Relaxed surfaces of Na2PbF6 (P-31m)

Miller indices refer to the conventional cell with roughly a = 5.5 Å, c = 5.0 Å. A slab's termination, or an adsorbate's site, needn't be the most stable one. Unless it was free, the lattice is the bulk crystal's, which may come from another functional.

A (10-10) slab (18 F, 6 Na and 3 Pb atoms), relaxed in r2SCAN+rVV10:
27
Lattice="4.8104 0 0 0 5.4863 0 0 0 27.4901" pbc="T T F"
Na 0 0 7.458
F 3.483 1.783 7.494
F 1.328 3.703 7.494
F 1.167 1.065 8.988
Pb 2.405 2.743 8.974
F 3.643 4.421 8.988
F 3.565 1.88 10.467
F 1.245 3.606 10.467
Na 0 0 10.593
Na 0 2.743 12.149
F 1.225 0.857 12.268
F 3.586 4.63 12.268
Pb 2.405 0 13.745
F 3.593 1.703 13.745
F 1.218 3.783 13.745
F 1.225 0.857 15.222
F 3.586 4.63 15.222
Na 0 2.743 15.341
Na 0 0 16.897
F 3.565 1.88 17.023
F 1.245 3.606 17.023
F 1.167 1.065 18.502
Pb 2.405 2.743 18.516
F 3.643 4.421 18.502
Na 0 0 20.032
F 3.483 1.783 19.996
F 1.328 3.703 19.996

A (0001) slab (18 F, 6 Na and 3 Pb atoms), relaxed in r2SCAN+rVV10:
27
Lattice="5.4863 0 0 -2.7432 4.7513 0 0 0 29.2511" pbc="T T F"
Na 2.743 1.584 8.129
F -0.672 1.509 8.589
F 1.772 3.415 8.589
F -1.1 4.579 8.589
Pb 0 0 9.819
F 3.765 0.092 10.991
F 0.94 1.444 10.991
F 3.524 3.215 10.991
Na 0 3.168 12.114
Na 2.743 1.584 12.332
F -0.799 1.506 13.442
F 1.838 3.306 13.442
F -1.039 4.69 13.442
Pb 0 0 14.626
F 3.782 0.061 15.809
F 0.905 1.445 15.809
F 3.542 3.245 15.809
Na 0 3.168 16.919
Na 2.743 1.584 17.137
F -0.781 1.536 18.26
F 1.803 3.307 18.26
F -1.022 4.659 18.26
Pb 0 0 19.432
F 3.844 0.172 20.662
F 0.971 1.336 20.662
F 3.415 3.242 20.662
Na 0 3.168 21.122

A (2-1-12) slab (36 F, 12 Na and 6 Pb atoms), relaxed in r2SCAN+rVV10:
54
Lattice="7.2965 0 0 0 9.5026 0 0 0 24.5759" pbc="T T F"
F 7.14 3.163 6.446
F 7.14 6.34 6.446
F 1.928 4.751 7.582
F 4.976 4.751 7.726
Pb 7.094 4.751 7.685
Na 3.474 3.198 7.76
Na 3.474 6.305 7.76
F 4.604 1.446 8.134
F 4.604 8.056 8.134
F 7.09 3.346 9.256
F 7.09 6.156 9.256
F 6.854 0 9.391
F 2.649 0 9.646
Pb 4.766 0 9.566
Na 1.101 1.606 9.669
Na 1.101 7.896 9.669
F 2.625 3.248 9.889
F 2.625 6.254 9.889
F 4.876 1.458 11.043
F 4.876 8.044 11.043
F 4.766 4.751 11.073
Pb 2.708 4.751 11.328
Na 6.331 3.179 11.356
Na 6.331 6.324 11.356
F 0.664 4.751 11.661
F 0.463 1.485 11.802
F 0.463 8.017 11.802
F 2.863 3.266 12.774
F 2.863 6.237 12.774
F 2.662 0 12.915
Pb 0.618 0 13.248
Na 4.292 1.572 13.219
Na 4.292 7.93 13.219
F 5.857 0 13.503
F 5.747 3.293 13.533
F 5.747 6.21 13.533
F 0.702 1.503 14.687
F 0.702 8 14.687
Na 2.225 3.145 14.907
F 0.677 4.751 14.93
Na 2.225 6.357 14.907
Pb 5.857 4.751 15.01
F 3.769 4.751 15.185
F 3.533 1.405 15.32
F 3.533 8.098 15.32
F 6.019 3.305 16.442
F 6.019 6.198 16.442
F 5.646 0 16.85
Na 7.149 1.554 16.816
Na 7.149 7.949 16.816
Pb 3.529 0 16.891
F 1.398 0 16.994
F 3.482 1.588 18.13
F 3.482 7.914 18.13

A (10-10) slab (30 F, 10 Na and 5 Pb atoms), relaxed in r2SCAN+rVV10 with the first 15 atoms held:
45
Lattice="4.8104 0 0 0 5.4863 0 0 0 36.9927" pbc="T T F"
F 1.223 0.853 15.223
F 3.588 4.633 15.223
Na 0 2.743 15.329
Na 0 0 16.913
F 3.588 1.89 17.018
F 1.223 3.596 17.018
F 1.223 1.037 18.496
Pb 2.405 2.743 18.496
F 3.588 4.45 18.496
F 3.588 1.89 19.974
F 1.223 3.596 19.974
Na 0 0 20.08
Na 0 2.743 21.664
F 1.223 0.853 21.77
F 3.588 4.633 21.77
Na 0 0 7.457
F 3.486 1.784 7.492
F 1.324 3.702 7.492
F 1.168 1.065 8.988
Pb 2.405 2.743 8.972
F 3.643 4.421 8.988
F 3.569 1.882 10.463
F 1.241 3.604 10.463
Na 0 0 10.592
Na 0 2.743 12.149
F 1.224 0.856 12.269
F 3.587 4.63 12.269
Pb 2.405 0 13.746
F 3.592 1.704 13.743
F 1.219 3.782 13.743
Pb 2.405 0 23.247
F 3.592 1.704 23.249
F 1.219 3.782 23.249
F 1.224 0.856 24.724
F 3.587 4.63 24.724
Na 0 2.743 24.844
Na 0 0 26.4
F 3.569 1.882 26.529
F 1.241 3.604 26.529
F 1.168 1.065 28.005
Pb 2.405 2.743 28.02
F 3.643 4.421 28.005
Na 0 0 29.535
F 3.486 1.784 29.5
F 1.324 3.702 29.5
